Relaxed point defects in Cu2ZnGeTe4 (I-4)

Each is one defect in a periodic cell, named by the atoms that it adds and removes. Nearby atoms may have rearranged, and its site needn't be the most stable one. Unless it was free, the lattice is the bulk crystal's, which may come from another functional.

One Te vacancy (Cu16Ge8Te31Zn8), relaxed in HSE06:
63
Lattice="-12.1142 0 0 -12.1142 -12.1142 0 6.0571 6.0571 12.0049" pbc="T T T"
Zn -21.089 -9.17 0.01
Cu -18.166 -6.089 0
Zn -15.102 -3.031 0.004
Zn -9.096 -3.014 0.041
Cu -6.046 -0.024 0.011
Te -19.668 -10.72 1.523
Te -13.557 -10.674 1.466
Te -16.667 -7.568 1.484
Te -10.562 -7.567 1.453
Te -13.574 -4.592 1.493
Te -7.527 -4.592 1.492
Te -10.552 -1.462 1.53
Te -4.545 -1.498 1.495
Cu -12.433 -8.746 2.685
Cu -18.162 -9.159 2.92
Cu -12.03 -3.045 2.926
Ge -9.084 -6.053 2.997
Ge -15.171 -6.031 2.98
Cu -6.076 -3.011 2.998
Ge -3.037 0.023 2.994
Ge -9.344 0.277 3.242
Te -19.679 -7.633 4.438
Te -13.626 -1.569 4.429
Te -7.644 -1.502 4.407
Te -13.701 -7.561 4.521
Te -10.551 -4.51 4.507
Te -4.528 -4.49 4.496
Te -4.528 1.529 4.507
Cu -9.021 -3.006 5.95
Zn -6.088 -0.097 5.932
Cu -15.199 -9.064 5.972
Zn -6.066 -6.064 5.982
Zn -12.129 -6.016 5.979
Cu -15.117 -3.019 5.978
Cu -8.794 -8.766 6.305
Zn -0.352 -0.287 6.346
Te -16.639 -7.592 7.508
Te -10.627 -7.572 7.508
Te -13.661 -4.507 7.508
Te -7.601 -4.517 7.487
Te -10.539 -1.573 7.499
Te -4.505 -1.548 7.483
Te -7.566 1.495 7.498
Te -1.597 1.612 7.526
Cu -15.137 -6.064 9.017
Cu -9.076 -6.062 8.991
Ge -12.095 -3.055 9.026
Ge -6.026 -3.058 8.986
Cu -9.084 -0.001 9.009
Cu -3.041 -0.011 9.005
Ge -6.045 3.009 9.012
Ge 0.017 3.021 9.051
Te -16.675 -4.584 10.524
Te -10.606 -4.598 10.517
Te -13.59 -1.491 10.488
Te -7.523 -1.503 10.474
Te -10.611 1.467 10.529
Te -4.561 1.474 10.52
Te -7.541 4.564 10.483
Te -1.479 4.563 10.522
Zn -9.051 -3.039 11.988
Cu -6.047 -0.033 11.996
Cu -5.999 5.973 11.995
